Relaxed point defects in CaAc3 (P63/mmc)

Each is one defect in a periodic cell, named by the atoms that it adds and removes. Nearby atoms may have rearranged, and its site needn't be the most stable one. Unless it was free, the lattice is the bulk crystal's, which may come from another functional.

One Ca vacancy (Ac36Ca11), relaxed in PBEsol:
47
Lattice="0 0 -12.5497 0 -13.5895 0 -11.7688 6.7947 0" pbc="T T T"
Ac -1.979 -12.432 -10.981
Ac -3.91 -9.087 -10.981
Ac -5.864 -5.674 -10.981
Ac -1.931 -5.66 -10.981
Ac -9.79 -5.637 -10.981
Ac -7.859 -2.293 -10.981
Ca -3.923 -2.265 -10.981
Ac 0 -2.242 -10.981
Ac -9.838 1.135 -10.981
Ac -5.905 1.121 -10.981
Ca -7.846 4.53 -10.981
Ac 0 -11.297 -7.908
Ac -1.938 -7.941 -7.908
Ac -9.831 -1.146 -7.908
Ac -9.801 -7.906 -7.838
Ac -5.869 -7.944 -7.838
Ca -7.831 -4.538 -7.841
Ac -3.901 -4.535 -7.838
Ca 0 -4.513 -7.841
Ac -5.9 -1.149 -7.838
Ac -1.968 -1.111 -7.838
Ac -7.868 2.26 -7.838
Ca -3.938 2.256 -7.841
Ac -1.951 -12.447 -4.706
Ac -3.908 -9.055 -4.706
Ca 0 -9.06 -4.706
Ac -9.818 -5.652 -4.706
Ac -5.885 -5.662 -4.706
Ac -1.958 -5.677 -4.706
Ac -7.86 -2.261 -4.706
Ca -3.923 -2.265 -4.706
Ac 0 -2.265 -4.706
Ac -9.811 1.118 -4.706
Ac -5.884 1.133 -4.706
Ca -7.846 4.53 -4.706
Ac -9.801 -7.906 -1.574
Ac -5.869 -7.944 -1.574
Ca -7.831 -4.538 -1.572
Ac -3.901 -4.535 -1.574
Ca 0 -4.513 -1.572
Ac -5.9 -1.149 -1.574
Ac -1.968 -1.111 -1.574
Ac -7.868 2.26 -1.574
Ca -3.938 2.256 -1.572
Ac 0 -11.297 -1.504
Ac -1.938 -7.941 -1.504
Ac -9.831 -1.146 -1.504

One Ac vacancy (Ac35Ca12), relaxed in PBEsol:
47
Lattice="0 0 -12.5497 0 -13.5895 0 -11.7688 6.7947 0" pbc="T T T"
Ac -3.94 -9.057 -10.981
Ca -0.044 -9.066 -10.981
Ca -7.846 -9.01 -10.981
Ac -1.939 -5.656 -10.981
Ac -9.837 -5.578 -10.981
Ac -5.855 -5.578 -10.981
Ca -3.879 -2.271 -10.981
Ac -1.984 1.139 -10.981
Ac -9.769 1.151 -10.981
Ac -5.923 1.151 -10.981
Ac -11.751 4.532 -10.981
Ac -9.799 -7.911 -7.862
Ac -5.893 -7.911 -7.862
Ac -9.766 -1.168 -7.919
Ac -5.925 -1.168 -7.919
Ca -11.743 2.251 -7.85
Ca -3.949 2.251 -7.85
Ac -0.041 -11.319 -7.829
Ac -1.945 -7.927 -7.841
Ca -7.846 -4.551 -7.843
Ac -3.882 -4.524 -7.829
Ac -1.978 -1.132 -7.841
Ac -7.846 2.265 -7.816
Ac -3.934 -9.073 -4.706
Ac -9.802 -5.66 -4.706
Ac -5.89 -5.66 -4.706
Ac -1.956 -5.667 -4.706
Ca -11.757 -2.262 -4.706
Ac -7.846 -2.275 -4.706
Ca -3.935 -2.262 -4.706
Ac -9.826 1.08 -4.706
Ac -5.865 1.08 -4.706
Ac -1.967 1.127 -4.706
Ac -11.757 4.516 -4.706
Ca -7.846 4.522 -4.706
Ac -0.041 -11.319 -1.583
Ac -1.945 -7.927 -1.571
Ca -7.846 -4.551 -1.569
Ac -3.882 -4.524 -1.583
Ac -1.978 -1.132 -1.571
Ca -11.743 2.251 -1.562
Ac -7.846 2.265 -1.597
Ca -3.949 2.251 -1.562
Ac -9.799 -7.911 -1.55
Ac -5.893 -7.911 -1.55
Ac -9.766 -1.168 -1.493
Ac -5.925 -1.168 -1.493
